Relaxed structures: P63/mmc Pr(0001) on Fddd InOF(100)

7 cells of Pr(0001) on 2 of InOF(100), with [1-100] along [01-1]; the film is strained by +4.1% and −2.2% in the plane and −1.4% along its normal. The learned potential PET-MAD placed the film on the substrate, for up to three pairs of terminations. DFT then relaxed up to 6 Å on each side of the interface, with the rest of the substrate held and the rest of the film rigid, and the same atoms of each slab alone.

The interface (F44In44O44Pr28), relaxed in r2SCAN+rVV10:
160
Lattice="6.6107 0 0 -2.5734 12.9685 0 0 0 44.8" pbc="T T F"
F 1.167 0.88 7.087
F -0.12 7.365 7.087
In 1.622 1.986 8.629
O 3.797 2.24 8.613
In 0.335 8.47 8.629
O 2.511 8.724 8.613
O 1.707 4.08 8.724
O 0.42 10.565 8.724
In 3.78 4.215 9.086
In 2.494 10.7 9.086
F -0.969 5.085 9.213
F -2.255 11.57 9.213
F -0.238 1.673 9.641
F -1.525 8.157 9.641
In 0.893 5.169 10.323
In -0.394 11.653 10.323
O 2.239 0.848 10.377
In 4.409 1.276 10.363
O 0.952 7.332 10.377
In 3.122 7.76 10.363
O 3.117 5.634 10.473
O 1.83 12.118 10.473
F 4.416 3.374 11.132
F 3.129 9.858 11.132
F 1.043 3.311 11.383
F -0.244 9.795 11.383
In 1.074 1.32 12.122
O -0.235 5.61 12.134
In -0.213 7.805 12.122
O -1.522 12.094 12.134
O 5.526 0.945 12.167
O 4.239 7.429 12.167
In 4.233 5.269 12.269
In 2.947 11.753 12.269
F 2.996 1.722 12.984
F 1.709 8.207 12.984
F 2.338 4.923 13.11
F 1.051 11.408 13.11
In 4.902 1.944 13.926
O 0.436 2.356 13.926
O 4.888 4.129 13.926
In 0.422 4.54 13.926
In 3.615 8.429 13.926
O -0.85 8.84 13.926
O 3.601 10.613 13.926
In -0.865 11.024 13.926
F 1.653 0 14.807
F 4.958 0 14.807
F 0.366 6.484 14.807
F 3.671 6.484 14.807
In 1.597 1.944 15.688
O 3.742 2.356 15.688
O 1.582 4.129 15.688
In 3.727 4.54 15.688
In 0.31 8.429 15.688
O 2.455 8.84 15.688
O 0.296 10.613 15.688
In 2.441 11.024 15.688
F -0.322 1.621 16.568
F -0.965 4.863 16.568
F -1.608 8.105 16.568
F -2.252 11.348 16.568
O 2.226 0.886 17.449
In 4.371 1.298 17.449
In 0.953 5.187 17.449
O 3.098 5.598 17.449
O 0.939 7.371 17.449
In 3.084 7.782 17.449
In -0.334 11.671 17.449
O 1.812 12.082 17.449
F 1.009 3.242 18.329
F 4.315 3.242 18.329
F -0.277 9.726 18.329
F 3.028 9.726 18.329
O 5.531 0.886 19.21
In 1.065 1.298 19.21
In 4.259 5.187 19.21
O -0.207 5.598 19.21
O 4.244 7.371 19.21
In -0.221 7.782 19.21
In 2.972 11.671 19.21
O -1.494 12.082 19.21
F 2.984 1.621 20.091
F 2.34 4.863 20.091
F 1.697 8.105 20.091
F 1.054 11.348 20.091
In 4.902 1.944 20.971
O 0.436 2.356 20.971
O 4.888 4.129 20.971
In 0.422 4.54 20.971
In 3.615 8.429 20.971
O -0.85 8.84 20.971
O 3.601 10.613 20.971
In -0.865 11.024 20.971
F 0.311 6.434 21.979
F 3.606 6.537 22.027
F -1.174 12.877 21.983
F 4.962 0.073 22.06
In 1.538 1.931 22.741
O 3.712 2.372 22.688
O 1.571 4.111 22.723
In 3.71 4.518 22.703
In 2.444 10.991 22.724
In 0.326 8.416 22.761
O 2.455 8.823 22.791
O 0.298 10.623 22.767
F 5.614 4.56 23.638
F -1.559 8.171 23.616
F -0.322 1.788 23.826
F 4.262 10.861 23.886
In 4.354 1.143 24.235
O 2.252 0.894 24.417
In 0.897 5.136 24.433
In 3.171 7.576 24.365
In -0.356 11.653 24.519
O 3.126 5.44 24.559
O 0.997 7.309 24.569
O 1.896 12.029 24.564
F -0.126 9.743 25.642
F 1.46 3.406 25.661
In 3.413 11.867 26.084
F 4.59 2.008 26.159
O -0.278 5.349 26.204
O 4.276 7.438 26.156
In 1.415 0.703 26.538
In 4.064 5.18 26.515
In 0.014 7.503 26.521
F 2.493 9.88 26.487
Pr 0.519 3.833 27.759
Pr 0.467 10.67 27.762
O -1.85 10.598 28
O 2.174 12.297 27.995
Pr 3.802 8.545 28.082
Pr 3.888 1.452 28.334
F 2.316 3.058 29.267
F 1.922 9.494 29.33
Pr 4.058 12.259 29.378
Pr 3.658 5.137 29.718
Pr 0.634 7.097 29.731
Pr 1.823 2.598 31.681
Pr 2.154 9.944 31.786
Pr -1.296 8.269 32.113
Pr 5.502 4.48 32.212
Pr 5.118 0.873 32.295
Pr -0.751 11.968 32.329
Pr 2.134 6.409 32.553
Pr 3.012 0.657 35.193
Pr -0.189 2.51 35.193
Pr 3.221 4.362 35.193
Pr 0.02 6.215 35.193
Pr 3.43 8.068 35.193
Pr 0.229 9.92 35.193
Pr 3.639 11.773 35.193
Pr 0.792 0.721 37.94
Pr 4.202 2.574 37.94
Pr 1.002 4.426 37.94
Pr 4.411 6.279 37.94
Pr 1.211 8.132 37.94
Pr 4.621 9.984 37.94
Pr 1.42 11.837 37.94

The strained slab of P63/mmc Pr(0001) alone (Pr28), relaxed in r2SCAN+rVV10:
28
Lattice="6.6107 0 0 -2.5734 12.9685 0 0 0 22.4" pbc="T T F"
Pr 3.353 1.731 6.924
Pr 0.16 3.56 6.884
Pr 3.534 5.43 6.908
Pr 0.369 7.285 6.883
Pr 3.782 9.097 6.908
Pr 0.577 10.997 6.898
Pr 3.984 12.836 6.88
Pr 5.579 1.734 9.721
Pr 2.369 3.573 9.735
Pr -0.827 5.439 9.69
Pr 2.583 7.277 9.721
Pr -0.61 9.148 9.723
Pr 2.789 10.987 9.722
Pr -0.403 12.838 9.703
Pr 3.924 0.687 12.76
Pr 0.723 2.539 12.76
Pr 4.133 4.392 12.76
Pr 0.932 6.245 12.76
Pr 4.342 8.097 12.76
Pr 1.141 9.95 12.76
Pr -2.06 11.803 12.76
Pr 1.704 0.751 15.507
Pr 5.114 2.603 15.507
Pr 1.914 4.456 15.507
Pr 5.324 6.309 15.507
Pr 2.123 8.161 15.507
Pr -1.078 10.014 15.507
Pr 2.332 11.867 15.507
